Relaxed structures: Pm-3m ScAl3(100) on I41/amd Mg2NF(001)

1 cell of ScAl3(100) on 1 of Mg2NF(001), with [001] along [100]; the film is strained by +1.9% and +1.9% in the plane and −1.0% along its normal. The learned potential PET-MAD placed the film on the substrate, for up to three pairs of terminations. DFT then relaxed up to 6 Å on each side of the interface, with the rest of the substrate held and the rest of the film rigid, and the same atoms of each slab alone.

The strained slab of Pm-3m ScAl3(100) alone (9 Al and 3 Sc atoms), relaxed in r2SCAN+rVV10:
12
Lattice="4.1561 0 0 0 4.1561 0 0 0 24" pbc="T T F"
Sc 2.085 2.078 6.929
Al 0.006 0 7.028
Al 2.084 0 8.945
Al 0.007 2.078 8.945
Al 0.006 0 10.981
Sc 2.085 2.077 10.974
Al 0.008 2.079 13.001
Al 2.083 4.154 13.003
Sc 2.083 2.076 15.006
Al 0.006 0.001 15.068
Al 0.005 2.08 17.071
Al 2.087 4.152 17.071

The interface (9 Al, 8 F, 16 Mg, 8 N and 3 Sc atoms), relaxed in r2SCAN+rVV10:
44
Lattice="4.1561 0 0 0 4.1561 0 0 0 43.2" pbc="T T F"
Mg 2.074 2.078 6.569
F 4.154 2.078 6.63
N 2.074 0 6.899
Mg 4.153 4.154 7.157
Mg 2.076 4.155 8.996
N 4.155 0 9.372
F 2.077 2.076 9.429
Mg 4.154 2.077 9.761
Mg 0 0 11.503
F 2.078 0 11.872
N 0 2.078 11.872
Mg 2.078 2.078 12.241
Mg 0 2.078 14
F 0 0 14.368
N 2.078 2.078 14.368
Mg 2.078 0 14.737
Mg 2.078 2.078 16.496
N 2.078 0 16.865
F 0 2.078 16.865
Mg 0 0 17.234
Mg 2.078 0 18.993
N 0 0 19.362
F 2.078 2.078 19.362
Mg 0 2.078 19.73
Mg 0 0 21.544
N 0 2.078 21.826
F 2.079 0 21.978
Mg 2.079 2.078 22.148
F 0 0 23.756
Mg 0.001 2.079 23.996
N 2.079 2.078 24.381
Mg 2.08 0 24.535
Al 2.079 2.078 26.39
Al 0.001 0 26.754
Sc 2.079 0 28.624
Al 0.001 2.078 28.563
Al 0.001 0 30.684
Al 2.079 2.078 30.654
Al 0.003 2.079 32.695
Sc 2.079 4.156 32.683
Al 0.003 0.004 34.742
Al 2.08 2.079 34.742
Sc 2.08 0.001 36.725
Al 0.002 2.08 36.744

The strained slab of Pm-3m ScAl3(100) alone (9 Al and 3 Sc atoms), relaxed in r2SCAN+rVV10:
12
Lattice="4.1561 0 0 0 4.1561 0 0 0 24" pbc="T T F"
Al 0.005 0.001 6.906
Al 2.083 2.078 6.907
Al 0.005 2.078 8.902
Sc 2.083 0 8.966
Al 0.005 0 11
Al 2.083 2.078 11.001
Al 0.006 2.079 13.024
Sc 2.082 4.155 13.013
Al 0.006 0.003 15.071
Al 2.083 2.079 15.072
Sc 2.083 0 17.055
Al 0.005 2.079 17.074
